Relaxed structures from a DFT study of Co substituting for Si at the Σ9 (221)[1-10] symmetric tilt grain boundary in fluorite CoSi2

They can include metastable forms and reference structures, such as a clean host or a free molecule. Learned potentials proposed many of the starting structures, and made any amorphous part.

A slab (85 Co and 167 Si atoms), relaxed in r2SCAN with the first 42 atoms held:
252
Lattice="11.276 0 0 0 11.276 0 0 0 37.57" pbc="T T F"
Si 0.838 6.887 16.794
Si 4.597 6.887 16.794
Si 8.356 6.887 16.794
Si 2.748 1.218 16.913
Si 6.507 1.218 16.913
Si 10.266 1.218 16.913
Co 0.875 2.453 17.428
Co 4.633 2.453 17.428
Co 8.392 2.453 17.428
Si 2.754 3.601 17.701
Si 6.513 3.601 17.701
Si 10.271 3.601 17.701
Si 0.875 9.292 17.97
Si 4.634 9.292 17.97
Si 8.392 9.292 17.97
Co 2.731 10.625 18.199
Co 6.49 10.625 18.199
Co 10.249 10.625 18.199
Si 0.838 0.519 18.541
Si 4.596 0.519 18.541
Si 8.355 0.519 18.541
Si 1.045 6.157 19.025
Si 4.804 6.157 19.025
Si 8.562 6.157 19.025
Co 2.91 4.987 19.367
Co 6.669 4.987 19.367
Co 10.427 4.987 19.367
Si 1.008 3.654 19.596
Si 4.766 3.654 19.596
Si 8.525 3.654 19.596
Si 2.888 9.239 19.865
Si 6.646 9.239 19.865
Si 10.405 9.239 19.865
Co 1.008 8.091 20.138
Co 4.767 8.091 20.138
Co 8.525 8.091 20.138
Si 2.893 6.856 20.653
Si 6.652 6.856 20.653
Si 10.41 6.856 20.653
Si 1.044 1.249 20.772
Si 4.803 1.249 20.772
Si 8.562 1.249 20.772
Si 2.728 5.037 6.518
Si 6.503 5.023 6.493
Si 10.278 5.037 6.517
Co 4.632 6.332 6.8
Co 8.372 6.33 6.801
Co 0.866 6.365 6.86
Si 2.79 7.539 7.223
Si 10.216 7.536 7.222
Si 6.503 7.527 7.299
Si 0.865 1.934 7.404
Si 4.617 1.935 7.375
Si 8.388 1.934 7.375
Co 6.502 3.138 7.696
Co 2.739 3.151 7.71
Co 10.264 3.15 7.709
Co 0.862 8.764 7.764
Si 0.864 4.426 8.104
Si 4.625 4.425 8.094
Si 8.379 4.425 8.094
Si 6.501 10.025 8.141
Si 2.781 10.076 8.063
Si 10.223 10.078 8.06
Co 0.863 11.214 8.503
Co 4.627 11.242 8.504
Co 8.376 11.241 8.503
Si 2.739 1.242 8.992
Si 6.502 1.242 8.993
Si 10.264 1.242 8.992
Si 4.613 6.915 9.004
Si 8.394 6.915 9.004
Si 0.867 6.835 9.083
Co 6.503 8.141 9.485
Co 2.711 8.163 9.453
Co 10.295 8.162 9.451
Si 2.748 3.766 9.903
Si 6.503 3.772 9.89
Si 10.257 3.766 9.902
Si 4.617 9.39 9.883
Si 8.387 9.39 9.883
Si 0.864 9.412 9.991
Co 4.619 5.031 10.324
Co 8.385 5.031 10.324
Co 0.864 4.999 10.354
Si 0.863 0.623 10.729
Si 4.626 0.613 10.728
Si 8.375 0.613 10.727
Si 2.747 6.273 10.793
Si 6.501 6.261 10.796
Si 10.254 6.273 10.793
Co 2.743 1.867 11.198
Co 6.5 1.876 11.199
Co 10.256 1.867 11.197
Si 8.378 3.134 11.65
Si 0.86 3.115 11.667
Si 4.619 3.134 11.65
Si 2.745 8.764 11.682
Si 6.499 8.763 11.688
Si 10.252 8.764 11.681
Co 0.86 10.041 12.127
Co 4.618 10.02 12.094
Co 8.379 10.02 12.093
Si 2.749 11.274 12.524
Si 6.498 11.271 12.514
Si 10.247 11.274 12.524
Si 0.86 5.638 12.563
Si 4.619 5.641 12.55
Si 8.376 5.641 12.55
Co 2.738 6.889 13.018
Co 6.497 6.884 13.024
Co 10.256 6.89 13.017
Si 2.74 2.516 13.41
Si 6.496 2.518 13.407
Si 10.253 2.516 13.409
Si 0.857 8.157 13.445
Si 4.618 8.153 13.438
Si 8.372 8.152 13.438
Co 0.856 3.768 13.89
Co 4.615 3.772 13.884
Co 8.374 3.772 13.883
Si 0.859 10.639 14.331
Si 4.618 10.636 14.308
Si 8.376 10.636 14.307
Si 2.733 5.019 14.363
Si 6.493 5.015 14.365
Si 10.252 5.019 14.362
Co 2.74 0.626 14.72
Co 6.497 0.626 14.715
Co 10.254 0.626 14.721
Si 0.859 1.859 15.17
Si 4.618 1.86 15.166
Si 8.375 1.86 15.166
Si 2.727 7.502 15.21
Si 6.485 7.502 15.213
Si 10.244 7.502 15.21
Co 0.852 8.761 15.689
Co 4.611 8.762 15.684
Co 8.369 8.763 15.684
Si 2.734 10.014 16.05
Si 6.492 10.015 16.048
Si 0.854 4.34 16.061
Si 4.613 4.339 16.059
Si 8.372 4.339 16.058
Si 10.249 10.013 16.05
Co 2.723 5.629 16.667
Co 6.481 5.629 16.668
Co 10.239 5.629 16.666
Co 2.921 11.268 20.89
Co 6.68 11.266 20.902
Co 10.439 11.266 20.903
Si 2.909 4.379 21.52
Si 6.671 4.38 21.518
Si 10.424 4.381 21.518
Si 1.032 9.976 21.507
Si 4.789 9.976 21.506
Si 8.549 9.977 21.509
Co 1.028 3.127 21.877
Co 4.795 3.127 21.876
Co 8.55 3.124 21.883
Si 2.918 1.869 22.34
Si 6.677 1.865 22.355
Si 10.435 1.865 22.356
Si 1.026 7.499 22.399
Si 4.786 7.498 22.398
Si 8.544 7.501 22.4
Co 2.907 6.266 22.851
Co 6.667 6.266 22.851
Co 10.423 6.266 22.851
Si 1.029 5.001 23.249
Si 4.788 5.001 23.248
Si 2.914 10.655 23.194
Si 6.672 10.654 23.203
Si 10.431 10.654 23.204
Si 8.547 4.998 23.257
Co 1.036 9.407 23.682
Co 4.793 9.406 23.681
Co 8.552 9.41 23.683
Si 1.036 2.521 24.123
Si 4.797 2.521 24.122
Si 8.554 2.516 24.131
Si 2.914 8.151 24.166
Si 6.674 8.155 24.163
Si 10.43 8.156 24.162
Co 6.673 1.248 24.547
Co 10.435 1.248 24.548
Co 2.917 1.256 24.517
Si 1.044 0.005 25.003
Si 4.789 0.005 25.003
Si 8.554 0.001 25.017
Si 2.916 5.648 25.056
Si 6.68 5.644 25.054
Si 10.428 5.644 25.054
Co 1.033 4.396 25.459
Co 4.801 4.396 25.459
Co 8.555 4.385 25.47
Si 2.917 3.133 25.86
Si 6.676 3.132 25.875
Si 10.436 3.132 25.875
Si 1.038 8.77 25.912
Si 4.798 8.769 25.91
Si 8.556 8.775 25.91
Co 2.919 7.526 26.395
Co 6.679 7.521 26.382
Co 10.434 7.522 26.381
Si 2.92 0.632 26.728
Si 6.678 0.625 26.77
Si 10.438 0.625 26.771
Si 1.042 6.262 26.825
Si 4.797 6.261 26.825
Si 8.558 6.253 26.829
Co 1.048 10.665 27.222
Co 4.796 10.664 27.22
Co 8.559 10.661 27.249
Si 1.052 3.769 27.666
Si 4.792 3.769 27.666
Si 8.559 3.756 27.679
Si 2.922 9.425 27.684
Si 6.669 9.419 27.681
Si 10.452 9.419 27.68
Co 2.922 2.503 28.053
Co 6.671 2.508 28.09
Co 10.45 2.509 28.092
Si 1.062 1.267 28.536
Si 4.784 1.266 28.536
Si 8.561 1.276 28.548
Si 2.922 6.927 28.609
Si 6.679 6.878 28.582
Si 10.44 6.878 28.582
Co 1.061 5.618 29.037
Co 4.782 5.616 29.037
Co 8.559 5.607 29.051
Si 2.922 4.368 29.43
Si 6.664 4.409 29.398
Si 10.456 4.411 29.396
Si 1.042 10.067 29.445
Si 4.802 10.067 29.442
Si 8.56 10.065 29.474
Co 2.922 8.843 29.886
Co 6.687 8.785 29.877
Co 10.433 8.786 29.876
Si 1.036 7.559 30.167
Si 4.81 7.558 30.167
Si 8.561 7.551 30.206
Si 6.641 1.836 30.256
Si 10.479 1.835 30.256
Si 2.923 1.923 30.267
Co 1.063 0.674 30.702
Co 4.78 0.671 30.701
Co 8.56 0.703 30.744
Si 6.695 10.709 31.035
Si 10.426 10.709 31.034

A slab (84 Co and 168 Si atoms), relaxed in r2SCAN with the first 42 atoms held:
252
Lattice="11.276 0 0 0 11.276 0 0 0 37.57" pbc="T T F"
Si 0.838 6.887 16.794
Si 4.597 6.887 16.794
Si 8.356 6.887 16.794
Si 2.748 1.218 16.913
Si 6.507 1.218 16.913
Si 10.266 1.218 16.913
Co 0.875 2.453 17.428
Co 4.633 2.453 17.428
Co 8.392 2.453 17.428
Si 2.754 3.601 17.701
Si 6.513 3.601 17.701
Si 10.271 3.601 17.701
Si 0.875 9.292 17.97
Si 4.634 9.292 17.97
Si 8.392 9.292 17.97
Co 2.731 10.625 18.199
Co 6.49 10.625 18.199
Co 10.249 10.625 18.199
Si 0.838 0.519 18.541
Si 4.596 0.519 18.541
Si 8.355 0.519 18.541
Si 1.045 6.157 19.025
Si 4.804 6.157 19.025
Si 8.562 6.157 19.025
Co 2.91 4.987 19.367
Co 6.669 4.987 19.367
Co 10.427 4.987 19.367
Si 1.008 3.654 19.596
Si 4.766 3.654 19.596
Si 8.525 3.654 19.596
Si 2.888 9.239 19.865
Si 6.646 9.239 19.865
Si 10.405 9.239 19.865
Co 1.008 8.091 20.138
Co 4.767 8.091 20.138
Co 8.525 8.091 20.138
Si 2.893 6.856 20.653
Si 6.652 6.856 20.653
Si 10.41 6.856 20.653
Si 1.044 1.249 20.772
Si 4.803 1.249 20.772
Si 8.562 1.249 20.772
Si 6.513 5.038 6.493
Si 2.717 5.194 6.532
Si 10.305 5.196 6.531
Co 4.676 6.355 6.817
Co 8.347 6.356 6.818
Co 0.874 6.721 6.923
Si 0.884 9.097 6.917
Si 0.872 1.932 7.322
Si 6.51 7.578 7.333
Si 2.936 7.662 7.255
Si 10.091 7.659 7.275
Si 4.608 1.983 7.373
Si 8.413 1.982 7.37
Co 2.701 3.223 7.674
Co 6.509 3.16 7.684
Co 10.317 3.224 7.672
Si 4.626 4.448 8.093
Si 8.391 4.447 8.093
Si 0.87 4.562 8.086
Si 2.915 10.008 8.086
Si 10.107 10 8.095
Si 6.508 10.046 8.165
Co 0.87 11.029 8.257
Co 4.646 0.024 8.525
Co 8.371 0.023 8.525
Si 2.708 1.236 8.903
Si 10.307 1.236 8.901
Si 6.508 1.285 9.002
Si 4.651 6.901 9.041
Si 8.356 6.899 9.043
Si 0.86 6.942 9.148
Co 2.775 8.162 9.511
Co 6.502 8.163 9.517
Co 10.222 8.159 9.528
Si 2.739 3.779 9.887
Si 6.503 3.77 9.89
Si 10.269 3.778 9.886
Si 0.859 9.386 9.917
Si 4.65 9.431 9.918
Si 8.351 9.432 9.921
Co 0.865 5.029 10.346
Co 4.622 5.015 10.332
Co 8.383 5.013 10.332
Si 0.865 0.573 10.642
Si 4.626 0.627 10.742
Si 8.378 0.627 10.743
Si 2.756 6.264 10.806
Si 6.503 6.258 10.809
Si 10.246 6.26 10.812
Co 2.71 1.842 11.13
Co 10.293 1.842 11.129
Co 6.501 1.884 11.21
Si 0.862 3.134 11.644
Si 4.599 3.117 11.639
Si 8.402 3.116 11.64
Si 2.749 8.777 11.706
Si 6.499 8.773 11.722
Si 10.248 8.777 11.715
Co 0.862 10.039 12.085
Co 4.618 10.039 12.116
Co 8.379 10.041 12.118
Si 2.736 0.007 12.518
Si 6.498 0.009 12.526
Si 10.262 0.007 12.518
Si 0.861 5.639 12.566
Si 4.619 5.638 12.556
Si 8.377 5.638 12.556
Co 2.738 6.89 13.025
Co 6.497 6.881 13.034
Co 10.257 6.889 13.03
Si 2.732 2.502 13.37
Si 6.497 2.518 13.414
Si 10.263 2.501 13.369
Si 0.858 8.165 13.441
Si 4.616 8.156 13.445
Si 8.374 8.155 13.446
Co 0.856 3.76 13.877
Co 4.604 3.76 13.872
Co 8.385 3.759 13.872
Si 0.86 10.638 14.302
Si 4.618 10.641 14.324
Si 8.376 10.642 14.325
Si 2.73 5.013 14.36
Si 6.493 5.003 14.358
Si 10.256 5.012 14.361
Co 2.738 0.63 14.715
Co 6.496 0.629 14.725
Co 10.256 0.63 14.715
Si 0.859 1.859 15.167
Si 4.613 1.861 15.168
Si 8.379 1.86 15.168
Si 2.726 7.503 15.215
Si 6.485 7.501 15.219
Si 10.245 7.503 15.218
Co 0.852 8.766 15.685
Co 4.611 8.764 15.688
Co 8.369 8.765 15.689
Si 2.732 10.018 16.047
Si 10.252 10.018 16.047
Si 0.855 4.334 16.053
Si 4.61 4.336 16.052
Si 8.375 4.336 16.052
Si 6.491 10.015 16.051
Co 2.721 5.627 16.663
Co 6.481 5.623 16.658
Co 10.24 5.627 16.664
Co 2.922 11.268 20.89
Co 6.68 11.267 20.9
Co 10.437 11.266 20.905
Si 2.909 4.379 21.52
Si 6.671 4.38 21.518
Si 10.424 4.38 21.518
Si 1.031 9.976 21.507
Si 4.79 9.976 21.506
Si 8.549 9.977 21.509
Co 1.028 3.127 21.878
Co 4.795 3.127 21.877
Co 8.55 3.124 21.883
Si 2.918 1.869 22.34
Si 6.677 1.865 22.355
Si 10.435 1.865 22.356
Si 1.026 7.499 22.399
Si 4.786 7.498 22.399
Si 8.544 7.5 22.401
Co 2.907 6.266 22.852
Co 6.667 6.266 22.851
Co 10.423 6.266 22.851
Si 1.029 5.001 23.249
Si 4.788 5.001 23.249
Si 2.914 10.655 23.194
Si 6.672 10.655 23.203
Si 10.431 10.654 23.204
Si 8.547 4.998 23.257
Co 1.036 9.406 23.682
Co 4.793 9.406 23.68
Co 8.552 9.41 23.683
Si 1.036 2.522 24.124
Si 4.797 2.521 24.122
Si 8.554 2.516 24.131
Si 2.915 8.151 24.167
Si 6.674 8.155 24.163
Si 10.43 8.156 24.163
Co 6.673 1.248 24.547
Co 10.436 1.248 24.548
Co 2.917 1.256 24.517
Si 1.045 0.005 25.003
Si 4.79 0.005 25.003
Si 8.555 0.001 25.017
Si 2.916 5.647 25.056
Si 6.68 5.643 25.053
Si 10.428 5.644 25.054
Co 1.034 4.396 25.46
Co 4.801 4.395 25.459
Co 8.556 4.385 25.47
Si 2.918 3.133 25.861
Si 6.676 3.132 25.875
Si 10.436 3.132 25.875
Si 1.038 8.77 25.912
Si 4.799 8.769 25.91
Si 8.556 8.775 25.91
Co 2.92 7.526 26.395
Co 6.68 7.521 26.382
Co 10.435 7.522 26.382
Si 2.921 0.632 26.729
Si 6.679 0.625 26.77
Si 10.438 0.625 26.771
Si 1.043 6.262 26.826
Si 4.797 6.261 26.825
Si 8.558 6.252 26.829
Co 1.048 10.665 27.222
Co 4.796 10.664 27.22
Co 8.56 10.661 27.249
Si 1.052 3.769 27.666
Si 4.793 3.768 27.666
Si 8.559 3.755 27.679
Si 2.923 9.425 27.684
Si 6.669 9.418 27.681
Si 10.453 9.419 27.68
Co 2.923 2.502 28.055
Co 6.671 2.508 28.09
Co 10.451 2.509 28.091
Si 1.062 1.266 28.536
Si 4.785 1.265 28.536
Si 8.561 1.275 28.548
Si 2.922 6.926 28.609
Si 6.679 6.877 28.582
Si 10.44 6.878 28.582
Co 1.062 5.617 29.037
Co 4.783 5.616 29.037
Co 8.56 5.606 29.051
Si 2.923 4.369 29.429
Si 6.665 4.409 29.399
Si 10.457 4.41 29.397
Si 1.043 10.066 29.445
Si 4.803 10.066 29.442
Si 8.56 10.064 29.474
Co 2.923 8.843 29.886
Co 6.688 8.784 29.877
Co 10.434 8.785 29.876
Si 1.037 7.559 30.168
Si 4.81 7.557 30.167
Si 8.562 7.551 30.207
Si 6.642 1.836 30.257
Si 10.479 1.835 30.256
Si 2.924 1.919 30.267
Co 1.063 0.673 30.702
Co 4.782 0.67 30.701
Co 8.561 0.703 30.744
Si 6.697 10.708 31.035
Si 10.426 10.708 31.034
